Relaxed structures: amorphous SiO2/HfO2 with an oxide layer of 50% Ge and 50% Sn

Each slab has the added oxide between SiO2 below and HfO2 above. Learned potentials melted, quenched and relaxed it. DFT then relaxed only its middle, for up to 12 steps.

A slab (Ge4Hf24O112Si24Sn4), relaxed in r2SCAN:
168
Lattice="10.5 0 0 0 10.5 0 0 0 29" pbc="T T F"
O 1.223 1.496 5.22
O 0.797 4.043 5.213
O 8.543 4.627 5.189
O 10.306 6.548 5.211
O 5.775 4.204 5.45
O 3.434 2.932 5.504
O 0.224 9.252 5.549
Si 10.056 5 5.693
Si 1.808 2.898 5.829
Si 1.114 0.074 6.001
Si 7.151 4.893 6.013
O 6.842 6.506 6.045
O 2.092 7.518 6.041
Si 0.482 7.724 6.093
O 2.669 10.062 6.055
Si 4.738 3.371 6.407
O 4.549 8.046 6.351
Si 3.081 8.616 6.689
Si 5.918 7.465 6.982
O 5.706 2.26 7.177
O 10.038 4.964 7.325
O 0.391 0.531 7.37
O 1.788 3.089 7.467
O 7.397 4.171 7.46
O 6.677 8.809 7.464
O 8.363 1.619 7.555
O 4.088 4.281 7.603
O 0.072 7.45 7.669
Si 7.131 2.637 7.944
Si 9.507 0.617 8.177
Si 2.647 4.184 8.339
O 1.87 5.605 8.329
Si 0.286 5.98 8.349
O 5.611 6.534 8.274
O 2.691 8.867 8.254
O 8.942 9.605 8.282
Si 7.537 9.067 8.81
O 7.071 2.57 9.547
O 9.849 1.222 9.646
Si 6.501 6.449 9.698
O 7.538 7.707 9.661
Si 3.059 9.421 9.682
O 6.948 10.241 9.724
O 4.374 10.376 9.684
O 10.101 5.871 9.812
O 2.454 3.718 9.882
O 7.525 5.222 10.014
O 4.835 3.479 10.403
O 1.849 10.251 10.354
O 3.397 8.08 10.499
Si 9.005 5.1 10.736
Si 5.665 10.38 10.673
Si 6.167 2.744 10.861
O 9.538 3.563 10.916
O 5.484 6.584 10.972
Si 9.815 1.953 11.067
Si 3.397 3.307 11.127
O 5.865 1.258 11.476
O 3.188 1.746 11.512
Si 4.583 7.798 11.548
Si 2.014 0.67 11.684
O 5.522 9.128 11.684
O 0.688 1.575 11.882
O 8.694 1.352 12.069
O 6.752 3.556 12.128
O 8.872 5.807 12.205
O 3.333 4.153 12.477
O 3.77 7.653 12.931
O 2.443 10.141 12.886
Sn 7.775 2.465 13.354
O 1.175 7.958 13.551
Si 2.633 8.673 13.561
O 1.218 5.104 13.836
Si 8.568 5.563 13.785
O 8.739 3.982 14.123
Hf 2.883 4.217 14.389
O 7.15 6.161 14.365
Ge 0.793 6.592 14.595
O 7.212 1.161 14.681
O 3.577 2.344 14.729
O 9.559 6.445 14.771
O 3.196 8.778 15.083
O 3.937 5.666 15.254
Ge 3.51 7.239 15.948
Sn 7.277 7.184 16.045
Ge 3.579 1.391 16.149
O 1.486 3.517 16.105
O 1.69 6.818 16.085
O 8.43 8.752 16.209
O 1.902 0.666 16.293
Ge 7.129 1.794 16.304
O 4.931 0.323 16.434
Sn 0.287 1.891 16.363
O 8.828 2.533 16.429
O 5.911 3.05 16.363
O 5.364 7.767 16.366
O 7.269 0.683 17.703
O 3.549 2.521 17.655
O 7.402 5.888 17.663
O 3.328 7.947 17.66
O 10.367 0.292 17.778
Hf 5.105 9.29 17.88
O 3.519 5.174 17.987
O 10.476 8.214 18.025
O 0.074 2.86 18.124
Hf 5.179 3.887 18.09
O 0.06 5.34 18.052
Sn 8.779 9.351 18.124
Hf 1.761 4.095 18.212
O 6.947 8.587 18.337
Hf 1.674 9.249 18.257
O 3.395 10.335 18.339
Hf 8.882 4.089 18.387
O 7.069 3.326 18.5
Hf 3.528 6.601 19.481
Hf -0.001 6.743 19.513
Hf 6.966 6.86 19.518
Hf 0.009 1.415 19.592
Hf 3.541 1.368 19.555
Hf 7.023 1.565 19.584
O 5.076 7.838 19.569
O 1.877 2.558 19.658
O 5.121 2.604 19.659
O 1.827 7.81 19.683
O 5.365 5.309 19.817
O 8.773 7.798 19.758
O 5.417 0.104 19.857
O 8.755 0.052 19.872
O 8.874 2.591 19.867
O 1.53 10.46 19.946
O 1.786 5.268 19.96
O 8.745 5.299 19.974
O 3.517 1.149 21.613
O 7.022 1.15 21.613
O 0.011 1.153 21.618
O 0.02 6.405 21.627
O 3.527 6.404 21.618
O 7.021 6.402 21.622
O 0.018 3.879 21.816
O 3.521 3.876 21.803
O 7.02 3.875 21.812
O 0.016 9.124 21.819
O 3.517 9.124 21.812
O 7.021 9.122 21.814
Hf 1.771 4.995 22.102
Hf 5.271 4.993 22.101
Hf 8.768 4.994 22.108
Hf 1.767 10.241 22.101
Hf 5.269 10.238 22.095
Hf 8.767 10.242 22.102
Hf 0.017 2.406 23.202
Hf 3.519 2.406 23.194
Hf 7.018 2.402 23.199
Hf 0.018 7.658 23.212
Hf 3.52 7.655 23.205
Hf 7.019 7.654 23.208
O 1.767 1.114 23.569
O 5.27 1.11 23.564
O 8.765 1.111 23.575
O 1.772 3.555 23.624
O 5.266 3.552 23.625
O 8.766 3.553 23.632
O 1.777 6.363 23.577
O 5.27 6.36 23.578
O 8.768 6.362 23.584
O 1.768 8.806 23.632
O 5.268 8.804 23.628
O 8.766 8.805 23.636

A slab (Ge4Hf24O112Si24Sn4), relaxed in r2SCAN:
168
Lattice="10.5 0 0 0 10.5 0 0 0 29" pbc="T T F"
O 4.267 8.167 5.108
O 4.216 2.88 5.236
O 5.078 5.465 5.162
O 3.462 0.288 5.351
O 9.48 2.924 5.548
O 1.594 2.156 5.63
O 6.843 3.628 5.601
O 1.657 8.867 5.747
Si 5.203 6.975 5.787
Si 3.172 1.799 5.907
Si 5.261 3.991 5.862
O 6.788 7.422 5.89
Si 3.259 9.254 5.858
O 10.28 0.239 5.983
O 8.656 5.58 6.071
O 9.494 8.159 6.119
Si 0.085 1.847 6.179
Si 8.335 3.964 6.175
Si 0.212 9.227 6.471
Si 8.275 7.118 6.551
O 4.516 6.729 7.227
O 3.715 9.208 7.429
O 3.427 1.845 7.518
O 4.916 3.97 7.474
O 0.013 2.103 7.781
O 8.313 3.641 7.756
O 0.502 9.185 8.089
O 8.092 7.309 8.172
Si 3.869 7.798 8.227
Si 4.4 2.756 8.447
Si 9.313 2.744 8.649
O 2.362 7.375 8.654
O 5.733 1.923 8.842
O 8.367 1.503 9.126
Si 1.014 8.074 9.131
O 10.422 6.895 9.252
Si 8.829 6.921 9.543
O 4.667 8.258 9.545
Si 6.914 1.411 9.831
O 3.602 3.131 9.792
O 9.835 3.524 9.975
O 8.33 5.525 10.141
O 6.79 10.365 10.332
O 1.334 8.842 10.499
O 8.559 7.985 10.729
O 1.382 2.114 10.963
Si 9.326 4.629 11.079
Si 4.552 7.96 11.114
O 6.902 2.298 11.176
Si 2.74 2.986 11.152
O 4.145 6.414 11.183
O 2.46 4.504 11.641
O 5.987 8.265 11.742
Si 6.651 9.757 11.824
O 10.405 5.477 11.887
Si 1.559 8.65 12.087
O 3.473 8.865 12.062
O 8.46 3.998 12.288
Si 3.098 5.832 12.256
Si 8.856 8.14 12.302
O 3.543 2.271 12.388
Sn 0.457 1.305 12.506
Si 7.773 2.566 12.518
O 1.939 7.004 12.461
O 9.027 1.485 12.636
O 10.437 8.228 12.552
O 5.661 0.172 12.684
O 8.018 9.457 12.673
O 1.478 10.14 12.782
O 8.562 6.876 13.361
O 3.911 5.693 13.638
Hf 0.27 6.311 13.745
O 6.768 2.68 13.764
Sn 4.34 9.8 13.822
Si 2.974 2.163 13.924
O 1.36 2.243 13.954
O 1.481 4.977 14.415
O 3.504 0.815 14.627
O 4.988 8.119 14.568
O 3.652 3.373 14.791
O 1.08 7.862 14.793
Si 8.062 6.465 14.911
O 7.023 5.288 14.961
Hf 5.774 3.745 15.108
Ge 3.077 5.171 15.14
O 7.645 7.873 15.547
O 6.221 10.239 15.507
O 9.482 6.006 15.61
Ge 6.075 8.506 15.898
O 4.592 5.186 16.145
Ge 1.871 7.918 16.322
O 5.697 2.335 16.425
O 3.147 9.087 16.407
O 8.29 1.91 16.497
O 2.448 6.217 16.524
Ge 6.811 0.942 16.676
O 5.637 8.091 17.515
O 0.649 8.097 17.623
O 0.066 3.936 17.735
Sn 9.434 5.643 17.803
O 7.696 10.35 17.9
O 5.348 0.54 17.991
O 2.778 3.885 18.04
O 8.014 4.244 18.023
O 10.343 0.552 18.094
Hf 3.968 5.595 18.132
O 8.466 7.4 18.141
O 2.805 0.634 18.193
Sn 9.33 2.374 18.161
O 5.229 3.979 18.327
Hf 3.999 9.392 18.328
Hf 9.45 9.259 18.414
Hf 4.148 2.267 18.513
O 3.214 7.514 18.492
O 0.319 5.925 19.28
O 5.54 6.048 19.431
Hf 1.412 4.046 19.512
Hf 1.373 0.593 19.609
Hf 6.733 4.127 19.606
Hf 1.573 7.55 19.628
Hf 6.845 7.515 19.553
Hf 6.643 0.4 19.667
O 8.036 2.198 19.781
O 0.274 2.367 19.751
O 5.541 9.187 19.813
O 0.294 9.227 19.882
O 5.533 2.143 19.954
O 2.744 5.657 20.039
O 2.792 2.323 20.088
O 7.968 5.779 20.14
O 8.145 9.284 20.066
O 2.786 9.382 20.051
O 1.657 0.525 21.715
O 6.907 0.522 21.716
O 1.657 4.023 21.717
O 6.905 4.024 21.717
O 1.657 7.524 21.714
O 6.907 7.52 21.714
O 4.185 0.524 21.916
O 9.437 0.521 21.915
O 4.185 4.027 21.915
O 9.435 4.019 21.916
O 4.186 7.525 21.913
O 9.435 7.522 21.913
Hf 3.074 2.275 22.2
Hf 8.324 2.27 22.201
Hf 3.074 5.776 22.2
Hf 8.325 5.771 22.2
Hf 3.074 9.273 22.2
Hf 8.325 9.272 22.2
Hf 0.413 0.52 23.303
Hf 5.66 0.523 23.302
Hf 0.411 4.019 23.302
Hf 5.659 4.024 23.303
Hf 0.41 7.52 23.301
Hf 5.662 7.522 23.302
O 1.708 2.272 23.673
O 4.514 2.276 23.728
O 6.955 2.272 23.672
O 9.767 2.269 23.727
O 1.708 5.774 23.674
O 4.517 5.777 23.727
O 6.959 5.775 23.674
O 9.768 5.77 23.725
O 1.708 9.272 23.673
O 4.516 9.273 23.727
O 6.957 9.275 23.672
O 9.767 9.27 23.727

A slab (Ge4Hf24O112Si24Sn4), relaxed in r2SCAN:
168
Lattice="10.5 0 0 0 10.5 0 0 0 29" pbc="T T F"
O 6.141 0.869 5.12
O 4.824 8.987 5.241
O 6.362 3.542 5.347
O 5.346 5.989 5.299
O 8.602 1.873 5.407
O 3.577 0.885 5.741
Si 7.016 2.098 5.747
Si 4.957 0.007 5.849
O 0.947 1.643 5.881
O 10.083 3.88 5.87
O 9.335 6.486 5.931
Si 5.143 7.518 5.909
O 1.465 5.712 5.975
Si 9.977 2.309 6.216
Si 5.979 4.816 6.277
Si 10.425 5.354 6.427
O 6.708 7.78 6.389
O 1.809 9.721 6.533
Si 2.174 0.802 6.561
Si 7.979 6.825 6.807
O 3.753 7.246 6.772
O 7.331 5.355 6.996
Si 2.366 6.455 7.126
O 6.782 2.084 7.36
O 5.356 10.391 7.446
O 5.014 4.557 7.557
O 1.222 7.476 7.671
O 9.706 1.882 7.763
Si 1.21 9.049 7.881
O 10.347 5.186 8.042
O 8.545 7.534 8.127
Si 6.513 0.741 8.217
O 2.41 1.189 8.158
O 10.334 9.829 8.156
O 7.905 10.429 8.236
O 2.702 5.34 8.253
Si 9.359 0.531 8.597
Si 4.13 4.897 8.874
O 2.053 9.488 9.241
O 4.736 6.254 9.534
Si 10.153 4.999 9.622
Si 2.392 0.545 9.653
O 6.139 1.12 9.717
Si 8.401 7.301 9.721
O 8.777 5.757 10.017
O 4.034 3.807 10.065
O 9.495 0.532 10.21
O 10.16 3.473 10.165
O 6.904 7.426 10.32
O 3.773 0.459 10.499
O 1.457 1.578 10.497
O 0.786 5.813 10.455
O 9.266 8.394 10.487
Si 5.772 6.4 10.759
Si 5.228 0.884 11.022
O 6.185 4.844 11.13
Si 9.74 9.754 11.218
Si 0.547 2.664 11.296
Si 4.943 3.831 11.437
O 0.754 9.489 11.682
O 5.265 2.317 11.795
O 1.432 3.856 12.032
Si 1.13 5.463 11.995
O 5.86 10.242 11.985
O 5.033 6.989 12.075
O 2.423 6.389 12.331
O 10.092 2.02 12.431
O 8.812 10.092 12.521
O 4.218 4.573 12.751
O 2.272 0.811 13.044
O 10.469 5.939 13.025
Si 3.897 6.27 12.951
Ge 7.159 10.196 13.144
Sn 1.8 9.405 13.341
O 3.539 8.501 13.646
O 7.269 1.257 13.934
Sn 9.184 1.645 14.118
O 7.071 8.729 14.084
O 4.321 2.291 14.444
O 0.501 8.464 14.431
Ge 2.775 1.533 14.549
O 4.076 6.221 14.559
Ge 0.174 6.759 14.587
O 1.705 2.898 14.986
Sn 4.334 4.159 14.996
O 9.614 3.22 15.222
O 9.018 6.79 15.309
O 1.486 5.932 15.363
Sn 4.417 8.264 15.417
O 9.765 0.408 15.502
O 2.501 0.211 15.648
O 6.116 4.484 15.597
Ge 7.736 8.019 15.579
Si 0.494 3.094 16.046
O 6.133 7.304 15.973
O 5.248 9.961 16.023
O 3.393 4.148 16.739
O 3.116 7.922 16.927
O 8.185 9.115 16.88
O 0.495 4.317 17.14
O 0.637 1.914 17.236
Hf 6.227 5.417 17.311
Hf 2.376 5.917 17.273
O 4.137 1.779 17.447
Hf 9.416 0.267 17.509
O 7.571 1.28 17.533
O 7.962 4.161 17.474
Hf 2.437 0.504 17.644
O 7.802 6.684 17.631
O 0.499 6.866 17.588
Hf 5.675 0.41 17.681
Hf 9.425 5.534 17.915
O 4.386 6.116 17.879
O 0.833 9.848 17.899
O 3.715 9.891 18.562
O 6.05 9.269 18.72
O 5.835 4.048 18.81
Hf 7.636 2.829 18.943
Hf 4.016 3.207 18.883
Hf 4.278 7.937 18.919
Hf 0.682 3.12 19.049
O 2.329 4.398 18.993
Hf 0.518 8.225 19.024
Hf 7.676 8.18 18.993
O 9.263 9.44 19.137
O 9.483 1.676 19.287
O 2.319 1.755 19.383
O 9.553 4.248 19.413
O 2.377 7.214 19.398
O 5.89 1.647 19.466
O 6.019 6.943 19.544
O 9.431 6.915 19.513
O 0.673 2.863 21.105
O 4.166 2.865 21.104
O 7.674 2.862 21.102
O 0.672 8.112 21.101
O 4.167 8.115 21.1
O 7.674 8.113 21.098
O 0.676 0.336 21.295
O 4.174 0.34 21.294
O 7.676 0.338 21.296
O 0.677 5.585 21.296
O 4.174 5.588 21.295
O 7.676 5.586 21.29
Hf 2.424 1.457 21.588
Hf 5.926 1.455 21.587
Hf 9.427 1.454 21.588
Hf 2.424 6.706 21.587
Hf 5.927 6.704 21.582
Hf 9.427 6.703 21.583
Hf 0.676 4.119 22.689
Hf 4.175 4.122 22.687
Hf 7.677 4.121 22.683
Hf 0.675 9.368 22.685
Hf 4.174 9.371 22.685
Hf 7.676 9.367 22.683
O 5.925 8.078 23.05
O 2.426 0.021 23.114
O 5.925 0.019 23.113
O 9.426 0.017 23.115
O 2.424 2.829 23.06
O 5.924 2.83 23.055
O 9.426 2.827 23.058
O 2.427 5.272 23.116
O 5.928 5.27 23.11
O 9.424 5.27 23.112
O 2.422 8.079 23.056
O 9.424 8.076 23.053

A slab (Ge4Hf24O112Si24Sn4), relaxed in r2SCAN:
168
Lattice="10.5 0 0 0 10.5 0 0 0 29" pbc="T T F"
O 1.266 4.502 5.166
O 9.204 5.132 5.343
O 0.423 7.21 5.274
O 2.024 1.841 5.491
O 6.231 4.824 5.53
O 7.524 7.031 5.599
O 1.295 9.807 5.559
Si 0.225 5.643 5.73
O 9.134 9.117 5.714
O 6.347 9.361 5.68
O 3.734 3.728 5.875
Si 7.704 5.474 5.937
Si 2.143 3.384 5.995
Si 0.193 8.676 5.999
O 3.873 10.435 6.083
Si 2.305 0.413 6.225
Si 7.675 8.526 6.161
Si 4.957 4.532 6.559
Si 5.14 9.681 6.756
O 4.251 5.845 7.197
O 0.579 5.734 7.324
O 1.551 3.405 7.537
O 7.866 5.01 7.486
O 4.654 8.32 7.495
O 0.396 8.59 7.591
O 2.048 0.667 7.808
O 5.615 3.677 7.776
O 7.579 8.41 7.786
O 5.914 10.472 7.957
O 7.849 2.363 8.225
Si 7.139 3.821 8.305
Si 4.088 7.032 8.285
Si 1.022 4.642 8.448
O 2.556 7.418 8.635
Si 7.001 9.549 8.781
Si 1.189 8.236 8.939
O 8.243 10.462 9.195
Si 2.152 0.597 9.476
O 10.248 4.693 9.477
O 2.252 4.906 9.497
Si 7.795 1.457 9.564
O 4.864 6.56 9.632
O 1.755 9.539 9.726
O 3.616 1.284 9.793
O 7.097 4.303 9.838
O 0.121 7.396 9.802
O 6.284 8.797 9.989
O 6.28 1.463 10.128
Si 10.213 6.008 10.502
O 1.242 1.29 10.674
O 8.831 1.888 10.686
Si 4.846 1.276 10.851
O 8.708 6.075 11.05
Si 2.19 4.929 11.142
Si 7.561 4.952 11.227
Si 4.862 6.381 11.24
Si 5.777 9.095 11.489
O 4.732 10.301 11.487
O 0.871 5.757 11.609
O 2.024 3.468 11.72
O 3.556 5.58 11.686
O 6.252 5.716 11.833
O 4.948 7.8 12.015
Si 1.275 2.102 12.107
O 4.911 2.357 12.082
Si 8.726 2.342 12.22
O 8.003 3.768 12.196
O 7.124 9.348 12.308
O 10.256 2.315 12.694
O 7.615 1.487 13.119
O 2.112 1.577 13.405
Ge 5.848 2.077 13.56
Ge 7.279 10.105 13.916
O 5.549 0.402 14.043
O 8.266 5.52 14.003
O 8.987 9.649 14.14
Hf 6.707 6.668 14.182
O 5.201 5.666 14.535
O 5.934 3.267 14.726
O 2.757 4.19 14.745
O 6.374 8.645 14.73
Ge 2.293 2.453 14.96
O 1.246 7.62 15.164
O 0.135 4.8 15.349
O 3.436 9.626 15.357
Sn 1.731 5.758 15.739
O 7.292 0.287 15.785
O 3.772 2.043 15.823
O 0.882 2.222 15.92
Sn 8.796 4.994 15.867
Hf 4.591 4.35 15.958
Ge 1.959 8.962 16.004
Sn 5.308 9.864 15.976
O 7.399 6.461 16.115
Sn 9.116 9.85 16.078
O 3.546 6.279 16.254
O 0.579 10.034 16.34
O 8.361 3.288 16.743
O 3.038 3.91 17.448
O 5.562 3.129 17.469
O 8.489 8.691 17.503
O 5.529 8.381 17.555
O 2.478 8.531 17.641
O 5.436 0.524 17.679
O 9.1 0.723 17.709
Hf 0.489 1.553 17.734
O 5.527 5.692 17.731
Hf 7.301 2.01 17.842
O 1.469 6.069 17.798
O 9.28 6.139 17.813
O 2.292 0.707 17.898
Hf 3.873 1.995 18.044
Hf 3.933 7.04 18.102
Hf 7.3 6.975 18.114
Si 0.118 6.602 18.628
O 0.806 3.024 18.908
O 0.103 8.163 19.098
Hf 2.132 4.419 19.295
Hf 2.246 9.729 19.348
Hf 9.003 9.655 19.325
O 7.172 3.062 19.415
Hf 5.684 4.353 19.37
Hf 5.624 9.648 19.383
O 0.352 0.241 19.634
O 7.336 0.451 19.618
O 7.279 8.425 19.605
O 3.922 8.471 19.624
O 3.883 3.178 19.663
O 3.765 5.795 19.692
O 7.093 5.818 19.737
O 3.896 0.491 19.771
O 0.471 5.668 19.885
O 2.09 4.563 21.447
O 5.594 4.555 21.45
O 9.09 4.558 21.447
O 2.085 9.809 21.446
O 9.082 9.809 21.45
O 5.592 9.806 21.452
O 2.091 1.833 21.648
O 2.088 7.086 21.632
O 5.588 7.08 21.64
O 9.086 7.083 21.636
O 5.591 1.83 21.655
O 9.088 1.834 21.651
Hf 0.338 0.719 21.936
Hf 3.838 0.719 21.942
Hf 7.339 0.716 21.943
Hf 0.337 5.968 21.925
Hf 3.836 5.966 21.93
Hf 7.338 5.964 21.93
Hf 2.091 3.305 23.032
Hf 5.592 3.301 23.037
Hf 9.092 3.304 23.035
Hf 2.087 8.55 23.026
Hf 5.589 8.547 23.03
Hf 9.087 8.548 23.029
O 0.339 4.594 23.398
O 3.838 4.593 23.402
O 7.342 4.592 23.405
O 0.333 9.838 23.401
O 3.833 9.837 23.404
O 7.336 9.836 23.41
O 0.342 2.153 23.463
O 3.84 2.153 23.469
O 7.342 2.151 23.471
O 0.338 7.398 23.452
O 3.835 7.397 23.456
O 7.337 7.396 23.457

A slab (Ge4Hf24O112Si24Sn4), relaxed in r2SCAN:
168
Lattice="10.5 0 0 0 10.5 0 0 0 29" pbc="T T F"
O 4.432 2.27 5.09
O 1.666 3.479 5.207
O 6.175 0.134 5.375
O 9.395 3.806 5.434
O 7.003 2.709 5.508
Si 5.783 1.675 5.817
Si 3.135 2.977 5.823
O 8.606 9.774 5.759
O 7.207 5.324 6.05
O 6.801 7.912 6.032
O 0.163 8.031 6.082
Si 0.353 3.848 6.158
Si 7.929 3.869 6.16
Si 7.053 9.508 6.201
O 0.58 0.2 6.315
O 3.737 4.37 6.388
O 2.503 6.864 6.534
Si 10.016 9.482 6.498
O 2.725 1.775 6.828
O 0.433 5.36 6.775
Si 6.63 6.561 6.937
Si 0.928 6.899 6.988
Si 3.577 5.791 7.134
O 5.041 6.431 7.225
Si 1.262 1.297 7.318
O 0.365 2.667 7.305
O 5.627 1.62 7.451
O 8.175 3.65 7.747
O 6.676 9.743 7.774
O 9.646 9.429 8.066
O 7.392 6.573 8.381
Si 6.426 0.661 8.509
O 0.65 7.372 8.543
O 2.892 5.455 8.565
O 1.536 0.612 8.747
O 7.923 1.244 8.772
Si 8.767 2.606 8.965
Si 10.131 8.459 9.255
O 10.094 1.828 9.671
Si 7.387 7.216 9.866
O 5.785 0.615 10.043
O 8.878 7.808 10.016
Si 0.602 0.608 10.054
Si 2.953 5.845 10.132
O 6.227 8.339 10.082
O 8.461 3.602 10.208
O 4.126 6.928 10.288
O 0.189 9.545 10.311
O 1.518 6.373 10.71
O 3.683 9.396 10.739
Si 4.827 8.235 10.904
O 7.153 6.123 11.043
O 3.373 4.55 11.065
O 6.22 2.85 11.171
O 1.605 0.795 11.305
Si 5.509 1.43 11.482
Si 7.802 3.038 11.556
Si 2.929 10.461 11.724
O 3.953 1.218 11.796
O 9.592 5.758 11.753
O 8.57 1.671 12.001
Si 0.614 6.14 12.061
Si 8.093 5.756 12.323
O 5.265 8.209 12.491
O 1.258 4.737 12.632
Si 2.887 4.829 12.587
O 7.794 4.17 12.747
O 7.82 9.792 12.9
O 3.255 6.333 12.963
O 0.604 7.431 12.996
O 6.013 1.251 13.075
O 2.633 9.547 13.087
Si 8.866 0.522 13.164
O 10.321 10.349 13.195
O 7.837 6.757 13.545
O 3.325 3.794 13.78
Sn 3.849 7.922 13.965
Hf 7.007 8.494 14.055
Sn 0.886 8.945 14.18
O 8.565 1.41 14.538
Sn 6.762 2.149 14.649
O 5.153 9.299 14.814
O 5.162 6.601 14.893
Ge 2.082 3.85 15.046
O 1.132 5.291 15.114
O 1.047 2.475 15.219
O 3.228 0.838 15.401
O 2.486 8.266 15.392
O 8.001 9.123 15.611
O 10.348 7.657 15.714
O 0.426 10.251 15.718
O 6.294 3.687 15.921
Ge 1.585 0.993 15.994
Ge 4.656 10.489 15.995
O 6.049 1.019 16.088
Hf 4.87 5.277 16.239
O 3.239 4.045 16.386
Ge 0.361 6.135 16.413
Hf 9.378 8.924 17.021
O 9.645 5.228 17.261
O 4.255 9.695 17.493
O 4.325 6.724 17.556
O 1.643 1.37 17.714
O 1.541 6.533 17.686
O 8.142 1.871 17.829
O 8.381 7.553 17.9
O 4.596 1.835 17.979
Sn 6.384 2.877 17.96
Hf 2.792 8.268 17.988
O 1.046 9.147 17.97
O 1.094 3.834 18.242
O 5.008 4.351 18.244
Hf 2.988 3.155 18.422
Hf 9.601 3.384 18.416
O 7.683 4.324 18.56
O 9.525 10.081 18.758
Hf 1.06 0.23 19.319
Hf 8.336 6.156 19.294
O 6.387 9.962 19.327
Hf 4.606 0.362 19.399
Hf 4.603 5.959 19.448
Hf 7.983 0.577 19.474
Hf 1.078 5.6 19.497
O 2.889 9.757 19.554
O 2.968 4.649 19.735
O 9.988 1.844 19.82
O 2.954 7.184 19.797
O 2.875 1.81 19.914
O 6.39 2.002 19.871
O 9.821 4.62 19.903
O 6.422 6.762 19.858
O 10.099 7.086 19.911
O 1.182 0.687 21.527
O 4.684 0.691 21.527
O 8.19 0.687 21.528
O 1.181 5.937 21.529
O 4.68 5.94 21.526
O 8.19 5.938 21.528
O 1.182 3.215 21.724
O 4.679 3.218 21.721
O 8.179 3.215 21.726
O 1.178 8.465 21.727
O 4.678 8.467 21.724
O 8.176 8.464 21.726
Hf 2.93 2.104 22.011
Hf 6.428 2.106 22.012
Hf 9.93 2.102 22.011
Hf 2.928 7.355 22.013
Hf 6.427 7.354 22.014
Hf 9.928 7.352 22.014
Hf 1.181 4.689 23.113
Hf 4.679 4.69 23.111
Hf 8.182 4.689 23.112
Hf 1.179 9.94 23.113
Hf 4.679 9.94 23.113
Hf 8.18 9.938 23.113
O 2.929 0.734 23.484
O 6.431 0.734 23.482
O 9.931 0.732 23.485
O 2.931 3.543 23.537
O 6.427 3.544 23.537
O 9.931 3.543 23.535
O 2.929 5.985 23.485
O 6.43 5.983 23.483
O 9.932 5.983 23.488
O 2.93 8.794 23.538
O 6.425 8.793 23.54
O 9.927 8.792 23.538
